Relaxed structures from a DFT study of Si on Ga's site at the threading screw (c-type) dislocation in GaN (P63mc)

They can include metastable forms and reference structures, such as a clean host or a free molecule. Learned potentials proposed many of the starting structures, and made any amorphous part.

The defect in the dipole's cell (Ga335N336Si, charge +1), relaxed in r2SCAN:
672
Lattice="17.5781 -19.2567 2.5678 20.6375 19.2567 -2.5087 0 0 10.3674" pbc="T T T"
N 15.378 13.304 -1.386
N 16.966 10.536 -1.336
N 23.318 10.551 -1.302
N 24.896 13.323 -1.292
N 20.14 10.552 -1.242
N 18.545 13.314 -1.186
N 21.723 13.319 -1.16
N 23.291 16.091 -0.991
Ga 13.75 8.699 -0.915
Ga 26.521 8.721 -0.884
N 20.114 16.083 -0.945
Ga 15.346 11.454 -0.797
Ga 15.343 5.949 -0.658
Ga 24.908 5.969 -0.661
Ga 16.94 8.704 -0.682
Ga 23.333 8.719 -0.665
Ga 24.926 11.473 -0.731
Ga 20.134 8.72 -0.596
Ga 18.535 11.461 -0.616
Ga 21.733 11.467 -0.596
Ga 16.934 14.209 -0.568
Ga 18.538 5.964 -0.508
Ga 21.724 5.983 -0.508
Ga 20.128 14.211 -0.458
Ga 23.322 14.22 -0.509
N 4.248 3.241 -0.253
Ga 16.956 3.213 -0.328
Ga 20.152 3.227 -0.279
Ga 23.332 3.263 -0.342
Ga 18.517 16.956 -0.237
Ga 21.704 16.964 -0.224
Ga 12.197 0.46 0.018
Ga 15.384 0.466 -0.01
Ga 18.567 0.471 0.005
Ga 21.736 0.487 0.02
Ga 24.89 0.506 0.012
N 32.809 3.206 0.001
N 7.496 3.231 0.057
N 9.263 0.387 0.232
Ga 2.633 2.289 0.23
Ga 23.385 -2.26 0.39
Ga 5.828 2.287 0.351
Ga 34.462 2.258 0.384
N 28.25 -3.164 0.501
Ga 13.823 -2.285 0.478
N 9.053 5.951 0.501
N 31.227 5.957 0.467
Ga 26.56 -2.253 0.641
Ga 31.268 2.223 0.639
N 29.593 3.194 0.627
N 10.62 8.706 0.697
N 29.653 8.723 0.729
Ga 24.978 -5.02 0.79
N 8.947 -3.15 0.772
N 10.741 3.214 0.806
Ga 32.874 5.012 0.847
N 7.428 -5.933 0.916
Ga 12.241 -5.027 0.904
Ga 10.632 -2.246 0.934
Ga 9.051 2.385 0.87
Ga 7.394 5.032 0.871
N 28.071 5.962 0.924
N 12.223 5.946 0.971
N 13.793 8.699 1.04
Ga 10.646 -7.778 1.137
Ga 26.568 -7.783 1.084
Ga 8.986 7.779 1.15
N 26.487 8.725 1.07
Ga 28.152 -5.002 1.197
N 31.375 -3.162 1.159
N 26.515 3.195 1.174
N 15.391 11.444 1.157
N 24.9 11.493 1.223
N 5.812 -3.167 1.313
Ga 29.725 5.016 1.306
N 15.373 5.921 1.298
N 24.902 5.956 1.282
N 16.965 8.689 1.272
N 23.317 8.717 1.289
N 18.553 11.465 1.337
Ga 9.062 -4.988 1.359
N 13.802 3.137 1.436
Ga 10.583 5.024 1.389
N 18.553 5.934 1.446
N 21.732 5.948 1.446
N 20.14 8.707 1.357
N 21.727 11.478 1.357
N 16.975 14.228 1.386
N 23.309 14.251 1.445
Ga 7.476 -7.775 1.496
Ga 29.739 -7.79 1.45
N 34.515 -3.168 1.524
Ga 12.163 7.787 1.537
Ga 28.119 7.806 1.544
N 20.138 14.236 1.495
Ga 29.734 -2.21 1.556
N 16.976 3.166 1.629
N 23.344 3.19 1.608
Ga 13.756 10.536 1.65
Ga 31.327 -5.035 1.692
N 7.162 -0.373 1.66
N 28.237 0.357 1.733
N 20.161 3.18 1.677
Ga 26.524 10.567 1.715
N 18.545 16.994 1.717
N 21.712 17.001 1.73
Ga 5.876 -5.033 1.782
N 4.163 -0.391 1.804
Ga 28.146 2.303 1.8
Ga 26.536 5.073 1.79
Ga 15.346 7.783 1.84
Ga 15.369 13.258 1.846
Ga 7.395 -2.254 1.886
N 1.021 -0.41 1.854
N 32.872 -0.374 1.876
N 36.064 -0.412 1.925
N 15.415 0.394 1.946
Ga 13.751 5.027 1.867
Ga 24.931 7.816 1.854
Ga 16.95 10.528 1.894
Ga 23.334 10.561 1.927
Ga 24.929 13.318 1.936
N 12.251 0.289 1.973
N 18.591 0.42 1.961
N 21.78 0.43 1.976
N 24.988 0.427 1.964
Ga 18.543 7.792 1.998
Ga 21.736 7.809 2.003
Ga 20.139 10.549 1.989
Ga 18.542 13.288 2.043
N 29.531 -0.282 2.05
Ga 12.229 2.219 2.051
Ga 16.948 5.042 2.097
Ga 23.334 5.069 2.093
Ga 21.734 13.302 2.069
N 18.608 -16.023 2.249
Ga 4.248 -2.28 2.186
Ga 32.901 -2.295 2.161
N 2.618 2.352 2.186
Ga 20.141 5.053 2.163
Ga 23.322 16.058 2.236
N 15.394 -16.032 2.304
N 17.017 -2.337 2.277
N 20.211 -2.323 2.263
N 23.416 -2.313 2.348
Ga 8.805 0.343 2.306
Ga 15.38 2.287 2.315
Ga 24.928 2.316 2.278
N 34.439 2.341 2.344
N 5.805 2.38 2.3
Ga 20.128 16.042 2.282
N 13.836 -2.363 2.43
Ga 18.563 2.3 2.396
Ga 21.748 2.311 2.399
N 16.999 -13.291 2.5
N 20.211 -13.284 2.508
N 18.614 -5.07 2.484
N 21.814 -5.058 2.536
N 18.607 -10.549 2.603
N 17.009 -7.814 2.627
N 20.213 -7.805 2.616
N 15.418 -5.082 2.581
N 26.644 -2.329 2.614
Ga 2.601 0.462 2.588
Ga 5.717 0.474 2.582
N 31.226 2.42 2.634
N 13.786 -13.297 2.65
N 23.425 -13.288 2.689
N 15.4 -10.556 2.68
N 21.815 -10.544 2.683
N 25.011 -5.044 2.746
Ga 13.844 -0.461 2.75
Ga 17.003 -0.454 2.698
Ga 20.18 -0.445 2.704
Ga 23.368 -0.429 2.739
Ga 34.483 0.44 2.692
Ga 31.367 0.541 2.695
Ga 37.656 0.452 2.668
Ga 17.016 -16.975 2.801
N 13.81 -7.82 2.791
N 23.415 -7.797 2.757
Ga 26.585 -0.423 2.773
N 8.965 2.27 2.826
N 7.423 5.061 2.824
N 32.846 5.073 2.803
N 12.196 -10.544 2.905
N 25.017 -10.548 2.916
N 12.23 -5.094 2.856
N 10.678 -2.424 2.894
N 26.603 -7.794 3.04
Ga 18.614 -3.202 2.977
Ga 21.802 -3.188 3.017
Ga 4.202 3.213 2.974
Ga 15.418 -14.23 3.123
Ga 18.607 -14.222 3.057
Ga 21.794 -14.219 3.145
N 10.606 -7.777 3.094
Ga 15.442 -3.212 3.064
Ga 10.716 -0.537 3.103
N 9.033 7.769 3.108
Ga 17.016 -11.473 3.234
Ga 20.202 -11.465 3.238
Ga 17.026 -5.963 3.201
Ga 20.208 -5.951 3.182
N 28.202 -5.057 3.156
Ga 24.999 -3.167 3.199
Ga 32.873 3.195 3.224
Ga 15.429 -8.722 3.338
Ga 18.613 -8.713 3.254
Ga 21.797 -8.707 3.322
Ga 23.391 -5.942 3.314
N 9.009 -4.995 3.32
Ga 7.378 3.18 3.269
N 29.636 5.032 3.263
Ga 13.827 -11.474 3.383
Ga 23.385 -11.467 3.401
N 29.786 -7.796 3.407
Ga 13.852 -5.977 3.379
Ga 12.3 -3.243 3.36
N 10.628 4.972 3.351
Ga 24.975 -8.711 3.54
N 7.432 -7.759 3.453
N 29.928 -2.471 3.499
N 12.205 7.754 3.495
N 28.068 7.787 3.501
Ga 12.238 -8.708 3.565
Ga 26.558 -5.951 3.613
N 31.414 -5.081 3.642
N 13.791 10.531 3.606
Ga 10.652 -11.47 3.675
Ga 10.654 -5.936 3.722
N 5.844 -4.983 3.741
Ga 28.195 -3.235 3.726
N 27.948 2.281 3.743
N 26.463 5.034 3.738
Ga 8.98 5.926 3.725
Ga 31.295 5.945 3.694
N 26.488 10.56 3.671
N 7.428 -2.173 3.845
N 13.797 4.986 3.825
N 15.378 7.765 3.796
N 24.899 7.797 3.808
N 16.965 10.537 3.848
N 15.376 13.306 3.798
Ga 9.064 -8.697 3.897
Ga 28.15 -8.713 3.872
Ga 29.636 3.209 3.859
Ga 10.573 8.7 3.924
N 20.139 10.553 3.942
N 23.314 10.559 3.882
N 24.895 13.326 3.892
Ga 29.75 -5.97 4.042
Ga 9.079 -3.167 3.977
N 12.243 2.176 3.996
Ga 10.566 3.137 3.998
N 23.31 5.043 4.044
N 18.554 7.781 3.951
N 21.727 7.796 3.956
Ga 29.705 8.717 3.96
N 18.544 13.315 3.998
N 21.721 13.323 4.024
Ga 7.478 -5.931 4.143
N 32.982 -2.265 4.11
N 4.253 -2.234 4.142
Ga 29.728 -0.691 4.136
N 16.968 5.013 4.051
N 20.142 5.029 4.116
Ga 28.109 5.967 4.148
N 24.878 2.294 4.224
Ga 12.154 5.932 4.198
N 20.113 16.084 4.239
N 23.291 16.092 4.193
N 15.385 2.247 4.269
Ga 13.749 8.699 4.268
Ga 26.524 8.729 4.296
Ga 31.389 -3.304 4.412
N 18.562 2.267 4.35
N 21.732 2.281 4.351
Ga 15.344 11.455 4.387
Ga 5.896 -3.176 4.538
N 2.642 0.501 4.541
N 5.848 0.535 4.514
Ga 26.51 3.262 4.545
Ga 15.343 5.95 4.525
Ga 24.929 5.986 4.507
Ga 16.939 8.705 4.502
Ga 23.329 8.728 4.52
Ga 24.926 11.476 4.452
N 34.491 0.481 4.646
N 37.669 0.491 4.622
Ga 20.133 8.72 4.587
Ga 18.534 11.462 4.567
Ga 21.731 11.471 4.588
Ga 16.933 14.211 4.616
N 13.777 -0.51 4.706
N 16.979 -0.49 4.653
N 20.161 -0.48 4.657
N 23.319 -0.47 4.691
N 26.407 -0.464 4.734
N 31.307 0.412 4.652
Ga 13.742 3.199 4.659
Ga 18.538 5.966 4.675
Ga 21.728 5.984 4.673
Ga 20.127 14.213 4.726
Ga 23.321 14.222 4.674
N 17.002 -16.918 4.758
Ga 34.523 -3.229 4.75
Ga 23.322 3.25 4.841
N 18.602 -3.225 4.932
Ga 7.505 -0.403 4.899
Ga 28.011 0.525 4.938
N 4.247 3.241 4.931
Ga 16.952 3.214 4.856
Ga 20.14 3.228 4.907
Ga 18.516 16.957 4.947
N 18.603 -14.175 5.012
N 15.394 -3.233 5.02
N 21.809 -3.217 4.974
Ga 4.257 -0.448 5.037
Ga 21.703 16.965 4.96
N 15.402 -14.183 5.078
N 21.801 -14.165 5.098
N 20.215 -5.961 5.136
Ga 1.056 -0.461 5.082
Ga 32.895 -0.507 5.086
Ga 36.086 -0.476 5.15
N 10.464 -0.407 5.085
N 17.005 -11.444 5.188
N 20.209 -11.437 5.191
N 18.611 -8.703 5.208
N 17.006 -5.968 5.155
N 25.019 -3.211 5.159
Ga 12.197 0.461 5.201
Ga 15.383 0.466 5.174
Ga 18.565 0.471 5.188
Ga 21.734 0.485 5.2
Ga 24.877 0.521 5.184
N 7.495 3.231 5.24
N 32.797 3.204 5.189
N 13.802 -11.447 5.338
N 15.404 -8.707 5.292
N 21.817 -8.702 5.277
N 13.796 -5.965 5.336
N 23.422 -5.959 5.271
N 12.166 -3.209 5.324
N 23.412 -11.446 5.356
N 9.263 0.387 5.415
Ga 2.632 2.289 5.414
Ga 15.416 -16.062 5.531
Ga 18.601 -16.05 5.477
N 12.198 -8.705 5.522
N 25.018 -8.713 5.496
Ga 17.006 -2.285 5.506
Ga 20.193 -2.279 5.49
Ga 5.828 2.287 5.534
N 10.606 -11.467 5.632
N 26.622 -5.951 5.572
Ga 23.381 -2.263 5.574
Ga 34.455 2.257 5.568
Ga 17.012 -13.303 5.729
Ga 20.195 -13.295 5.737
N 10.589 -5.939 5.681
Ga 18.61 -5.036 5.713
N 28.25 -3.164 5.685
Ga 13.824 -2.285 5.662
N 9.053 5.952 5.685
N 31.225 5.959 5.653
Ga 18.608 -10.545 5.833
N 28.199 -8.724 5.83
Ga 20.205 -7.787 5.846
Ga 15.425 -5.04 5.811
Ga 21.798 -5.028 5.765
Ga 26.561 -2.243 5.815
Ga 31.244 2.229 5.823
N 29.571 3.204 5.812
Ga 13.833 -13.304 5.877
Ga 23.378 -13.301 5.916
Ga 15.424 -10.549 5.91
Ga 21.794 -10.542 5.912
N 9.019 -8.706 5.854
Ga 17.018 -7.792 5.858
N 10.62 8.707 5.88
N 29.652 8.721 5.917
Ga 13.833 -7.793 6.021
Ga 23.391 -7.786 5.985
N 29.791 -5.949 5.998
Ga 24.979 -5.018 5.974
N 8.947 -3.149 5.956
N 10.74 3.214 5.99
Ga 32.869 5.012 6.03
Ga 24.979 -10.553 6.144
Ga 12.24 -10.546 6.132
N 7.429 -5.929 6.1
Ga 12.242 -5.025 6.088
Ga 10.633 -2.245 6.118
Ga 9.051 2.385 6.054
Ga 7.394 5.032 6.054
N 28.056 5.95 6.113
N 12.223 5.946 6.155
N 13.793 8.7 6.224
Ga 10.65 -7.773 6.321
Ga 26.568 -7.782 6.268
N 31.369 -3.156 6.346
Ga 8.986 7.779 6.333
N 26.488 8.725 6.252
N 15.39 11.446 6.341
Ga 28.151 -5 6.381
N 24.901 11.492 6.407
Ga 9.063 -4.986 6.543
N 5.812 -3.166 6.497
N 26.502 3.176 6.499
Ga 29.716 5.017 6.482
N 15.373 5.921 6.482
N 24.922 5.942 6.478
N 16.965 8.69 6.456
N 20.14 8.707 6.541
N 23.32 8.713 6.475
N 18.553 11.466 6.521
N 21.728 11.477 6.542
Ga 29.739 -7.79 6.634
N 13.802 3.137 6.62
Ga 10.583 5.024 6.573
N 18.554 5.934 6.63
N 21.733 5.949 6.627
N 16.975 14.228 6.57
N 23.309 14.25 6.629
Ga 7.479 -7.771 6.679
N 34.514 -3.166 6.708
Ga 29.727 -2.197 6.738
Ga 12.163 7.787 6.721
Ga 28.113 7.795 6.723
N 20.138 14.236 6.679
N 7.162 -0.372 6.844
N 16.975 3.166 6.814
N 23.341 3.186 6.802
Ga 13.756 10.537 6.833
Ga 31.324 -5.032 6.875
N 28.254 0.405 6.946
N 20.158 3.181 6.864
Ga 26.524 10.565 6.898
N 18.546 16.994 6.9
N 21.712 17.001 6.914
Ga 5.876 -5.031 6.966
N 1.02 -0.409 7.037
N 4.162 -0.391 6.988
Ga 28.129 2.327 7.02
Ga 26.536 5.037 7.002
Ga 15.346 7.783 7.024
Ga 24.936 7.809 7.032
Ga 15.367 13.26 7.029
Ga 7.396 -2.253 7.07
N 32.873 -0.371 7.058
N 36.063 -0.411 7.108
N 15.414 0.394 7.13
N 18.589 0.42 7.144
Ga 13.751 5.027 7.051
Ga 16.949 10.529 7.078
Ga 23.336 10.558 7.111
Ga 24.929 13.318 7.119
N 29.537 -0.264 7.245
N 12.25 0.289 7.157
N 21.773 0.43 7.157
N 24.975 0.439 7.159
Ga 12.229 2.219 7.235
Ga 18.543 7.793 7.181
Ga 21.737 7.808 7.186
Ga 20.139 10.549 7.173
Ga 18.542 13.288 7.227
Ga 32.9 -2.293 7.344
Ga 16.948 5.042 7.28
Ga 20.142 5.054 7.346
Ga 23.332 5.064 7.266
Ga 21.734 13.302 7.253
N 18.607 -16.023 7.433
Ga 4.248 -2.279 7.37
N 20.209 -2.323 7.447
Ga 24.954 2.335 7.444
N 2.617 2.352 7.37
Ga 23.322 16.057 7.42
N 15.39 -16.032 7.489
N 17.016 -2.337 7.461
N 23.415 -2.311 7.534
Ga 8.805 0.343 7.49
Ga 15.38 2.287 7.499
N 34.429 2.342 7.529
N 5.804 2.381 7.484
Ga 20.128 16.041 7.466
N 13.835 -2.363 7.614
Ga 18.562 2.3 7.58
Ga 21.75 2.31 7.576
N 16.997 -13.291 7.684
N 20.21 -13.284 7.692
N 18.614 -5.07 7.667
N 21.814 -5.058 7.72
N 13.784 -13.298 7.835
N 18.607 -10.549 7.787
N 17.009 -7.814 7.811
N 20.213 -7.805 7.8
N 15.417 -5.082 7.765
N 26.646 -2.325 7.789
Ga 2.601 0.462 7.772
Ga 5.716 0.475 7.766
N 31.195 2.425 7.829
N 23.425 -13.288 7.873
N 15.399 -10.556 7.864
N 21.815 -10.544 7.866
N 23.415 -7.796 7.941
N 25.012 -5.042 7.93
Ga 13.844 -0.461 7.933
Ga 17.003 -0.454 7.882
Ga 20.178 -0.445 7.887
Ga 23.364 -0.425 7.915
Ga 26.572 -0.42 7.945
Ga 34.484 0.441 7.877
Ga 31.375 0.546 7.877
Ga 37.655 0.453 7.851
Ga 17.014 -16.975 7.985
N 13.81 -7.82 7.975
N 12.23 -5.095 8.04
N 8.965 2.27 8.01
N 7.423 5.061 8.008
N 32.839 5.073 7.986
N 12.196 -10.544 8.089
N 25.017 -10.547 8.1
N 10.678 -2.424 8.078
Ga 18.606 -14.222 8.241
N 26.604 -7.792 8.224
Ga 15.442 -3.212 8.248
Ga 18.614 -3.202 8.161
Ga 21.801 -3.187 8.2
Ga 4.202 3.213 8.157
Ga 15.416 -14.23 8.307
Ga 21.793 -14.219 8.328
N 10.606 -7.778 8.278
N 28.203 -5.052 8.34
Ga 10.715 -0.537 8.287
N 9.033 7.769 8.291
Ga 17.015 -11.473 8.418
Ga 20.202 -11.465 8.421
Ga 18.613 -8.713 8.438
Ga 17.026 -5.963 8.385
Ga 20.208 -5.951 8.365
Ga 25.002 -3.163 8.38
Ga 32.862 3.197 8.409
N 29.619 5.024 8.447
Ga 15.429 -8.723 8.522
Ga 21.798 -8.706 8.506
Ga 23.391 -5.941 8.497
N 9.009 -4.995 8.504
Ga 12.3 -3.243 8.544
Ga 7.378 3.18 8.452
N 10.628 4.972 8.535
Ga 13.826 -11.474 8.567
Ga 23.385 -11.467 8.585
N 7.433 -7.76 8.637
N 29.786 -7.794 8.591
Ga 13.852 -5.977 8.563
Ga 12.238 -8.708 8.749
Ga 24.976 -8.71 8.723
N 29.924 -2.454 8.688
N 12.205 7.754 8.679
N 28.051 7.756 8.684
Ga 26.559 -5.949 8.796
N 31.412 -5.077 8.825
N 13.791 10.531 8.789
Ga 10.651 -11.47 8.86
Ga 10.654 -5.937 8.906
N 5.844 -4.983 8.925
Ga 28.195 -3.229 8.909
Ga 8.98 5.926 8.909
Ga 31.289 5.94 8.878
N 26.487 10.551 8.855
N 7.428 -2.173 9.029
N 27.814 2.348 9.038
N 26.452 4.882 9.031
N 13.798 4.986 9.008
N 15.378 7.764 8.979
N 24.908 7.77 8.989
Ga 9.062 -8.699 9.081
Ga 28.15 -8.713 9.056
Ga 29.612 3.214 9.065
N 18.555 7.779 9.135
N 21.728 7.793 9.139
Ga 10.573 8.699 9.108
Ga 29.695 8.704 9.141
Ga 29.75 -5.968 9.225
Ga 9.079 -3.167 9.16
N 12.245 2.176 9.181
Ga 10.567 3.137 9.182
N 16.969 5.012 9.235
N 23.301 5.039 9.219
Ga 7.478 -5.932 9.327
N 32.983 -2.264 9.292
N 4.254 -2.234 9.326
Ga 29.73 -0.667 9.313
N 20.143 5.027 9.3
Ga 28.109 5.944 9.349
N 24.987 2.375 9.426
Ga 12.154 5.931 9.382
N 15.388 2.247 9.454
N 18.571 2.267 9.534
N 21.758 2.28 9.532
Ga 31.387 -3.298 9.593
Ga 5.896 -3.176 9.721
N 2.643 0.501 9.724
N 5.848 0.535 9.698
Si 26.481 3.234 9.749
N 16.981 -0.49 9.837
N 20.165 -0.477 9.841
N 31.314 0.415 9.835
N 34.493 0.48 9.83
N 37.671 0.491 9.805
Ga 13.744 3.199 9.842
N 16.999 -16.917 9.942
Ga 34.523 -3.229 9.934
N 13.778 -0.51 9.89
N 23.326 -0.452 9.869
N 26.395 -0.484 9.903
N 18.603 -3.224 10.116
Ga 7.506 -0.403 10.083
Ga 27.986 0.502 10.132
N 18.602 -14.175 10.195
N 15.394 -3.233 10.204
N 21.812 -3.212 10.157
Ga 4.258 -0.449 10.221
N 15.399 -14.183 10.262
N 21.801 -14.165 10.282
N 17.007 -5.967 10.339
N 20.216 -5.96 10.32
N 25.019 -3.212 10.342
Ga 1.057 -0.461 10.266
Ga 32.898 -0.509 10.272
Ga 36.088 -0.476 10.334
N 10.464 -0.408 10.268
N 17.004 -11.444 10.372
N 20.208 -11.437 10.375
N 18.611 -8.702 10.391
N 13.799 -11.448 10.522
N 23.412 -11.446 10.539
N 15.403 -8.708 10.476
N 21.817 -8.702 10.46
N 13.795 -5.967 10.52
N 23.422 -5.959 10.454
N 12.166 -3.21 10.508
Ga 15.411 -16.061 10.714
Ga 18.6 -16.05 10.661
N 12.195 -8.708 10.706
N 25.018 -8.713 10.68
Ga 17.006 -2.285 10.689
Ga 20.194 -2.277 10.674
N 10.6 -11.473 10.817
N 26.622 -5.951 10.756
Ga 17.01 -13.304 10.912
Ga 20.194 -13.295 10.921
N 10.588 -5.943 10.866
Ga 18.61 -5.035 10.897
Ga 21.799 -5.026 10.948
Ga 18.607 -10.545 11.017
N 9.013 -8.716 11.038
N 28.199 -8.724 11.014
Ga 17.018 -7.793 11.041
Ga 20.205 -7.786 11.029
Ga 15.425 -5.04 10.995
Ga 13.83 -13.305 11.061
Ga 23.377 -13.301 11.099
Ga 15.422 -10.549 11.094
Ga 21.793 -10.542 11.095
Ga 13.831 -7.794 11.205
Ga 23.39 -7.786 11.169
N 29.792 -5.95 11.182
Ga 24.979 -10.553 11.328
Ga 12.236 -10.549 11.316
